Relaxed surfaces of Y9Co8Al7 (Pm)

Miller indices refer to the conventional cell with roughly a = 7.4 Å, b = 4.5 Å, c = 13.7 Å, beta = 89.7°. A slab's termination, or an adsorbate's site, needn't be the most stable one. Unless it was free, the lattice is the bulk crystal's, which may come from another functional.

A (10-2) slab (21 Al, 24 Co and 27 Y atoms, net moment 1.7 μB), relaxed in r2SCAN with the first 24 atoms held:
72
Lattice="4.5681 0 0 0 19.9845 0 0 0 29.0045" pbc="T T F"
Y 0 14.875 12.65
Y 0 5.029 12.745
Al 0 11.64 12.861
Y 2.284 19.761 12.899
Al 0 1.785 12.971
Y 2.284 9.604 13.027
Co 2.284 16.63 13.284
Co 2.284 6.701 13.369
Co 2.284 12.267 13.956
Co 2.284 2.289 14.067
Al 0 7.747 14.093
Y 0 17.797 14.21
Al 2.284 14.66 14.741
Al 2.284 4.64 14.775
Co 0 10.082 14.81
Co 0 0.304 14.915
Co 0 5.678 15.47
Co 0 15.538 15.591
Y 0 12.759 15.664
Al 2.284 0.611 15.921
Y 0 2.763 15.879
Al 2.284 10.676 15.892
Y 2.284 7.384 16.117
Y 2.284 17.363 16.354
Y 0 0.09 7.799
Y 0 10.365 7.853
Y 2.284 5.352 7.965
Y 2.284 14.954 7.992
Al 0 17.046 7.993
Al 0 7.353 8.074
Co 2.284 1.927 8.384
Co 2.284 12.09 8.543
Co 2.284 17.706 8.884
Y 0 3.209 8.953
Co 2.284 7.861 8.998
Al 0 13.14 9.027
Al 2.284 0.048 9.818
Co 0 5.726 9.83
Co 0 15.444 9.794
Al 2.284 10.103 9.89
Co 0 11.119 10.466
Co 0 1.014 10.56
Y 0 18.187 10.731
Al 2.284 16.123 10.837
Al 2.284 6.172 10.893
Y 0 8.275 10.947
Y 2.284 12.889 11.111
Y 2.284 2.869 11.247
Y 0 9.511 17.598
Y 2.284 14.197 17.774
Y 0 19.496 17.751
Y 2.284 4.064 17.943
Al 0 6.147 17.919
Al 0 16.226 17.966
Co 2.284 1.198 18.373
Co 2.284 11.165 18.455
Al 0 2.266 18.998
Co 2.284 6.68 18.955
Co 2.284 16.686 19.133
Al 2.284 8.969 19.516
Y 0 12.493 19.634
Co 0 4.555 19.831
Al 2.284 19.111 19.79
Co 0 14.98 19.976
Co 0 0.233 20.343
Co 0 9.997 20.291
Al 2.284 5.116 20.75
Al 2.284 14.765 20.741
Y 0 7.365 20.773
Y 0 17.273 20.865
Y 2.284 2.01 20.969
Y 2.284 10.867 21.616

A (10-1) slab (14 Al, 16 Co and 18 Y atoms, net moment 1.3 μB), relaxed in r2SCAN with the first 18 atoms held:
48
Lattice="4.5681 0 0 0 15.3217 0 0 0 28.3132" pbc="T T F"
Co 2.284 4.291 11.842
Co 0 7.952 12.063
Y 2.284 9.777 12.117
Y 0 12.157 12.917
Co 2.284 14.023 12.943
Co 0 2.691 13.291
Y 0 0.107 13.438
Y 0 5.33 13.4
Al 2.284 3.31 14.142
Al 0 9.168 14.172
Y 2.284 7.297 14.993
Co 2.284 10.118 15.003
Al 2.284 12.636 14.964
Co 0 13.743 15.481
Y 2.284 0.396 15.607
Y 0 2.881 16.219
Co 2.284 4.665 16.263
Y 0 11.14 16.456
Al 0 13.012 7.737
Al 2.284 0.657 8.48
Y 2.284 10.824 8.478
Co 2.284 13.545 8.593
Y 2.284 3.701 8.933
Co 0 1.886 9.256
Y 0 6.446 9.758
Co 2.284 8.24 9.893
Co 0 11.87 9.954
Al 0 9.453 10.076
Y 0 14.666 10.063
Al 2.284 12.752 10.846
Al 0 3.535 10.991
Y 2.284 1.562 11.522
Al 2.284 6.727 11.797
Al 0 5.897 16.536
Co 0 8.336 16.564
Al 2.284 9.271 17.334
Al 0 15.147 17.506
Y 2.284 13.15 18.027
Al 2.284 3.16 18.265
Co 2.284 0.668 18.425
Co 0 4.396 18.468
Y 2.284 6.242 18.5
Y 0 8.994 19.333
Co 2.284 10.686 19.347
Co 0 14.605 19.838
Y 0 1.794 19.872
Y 0 12.288 20.513
Al 2.284 14.794 20.571
